Relaxed structures: Si2Sb2O

In Si2Sb2O, every Sb atom was replaced by P or Bi. Each began in the structure of Si2Sb2O, and the atoms and the lattice relaxed within its symmetry.

Si2Bi2O (I4/mmm), held on the lattice of Si2Sb2O, relaxed in PBE (VASP):
{"group": "I4/mmm", "cell": {"a": 5.135, "c": 10.365}, "sites": [["Bi", "4d", 0, 0.5, 0.25], ["O", "2b", 0, 0, 0.5], ["Si", "4e", 0, 0, 0.3428]]}
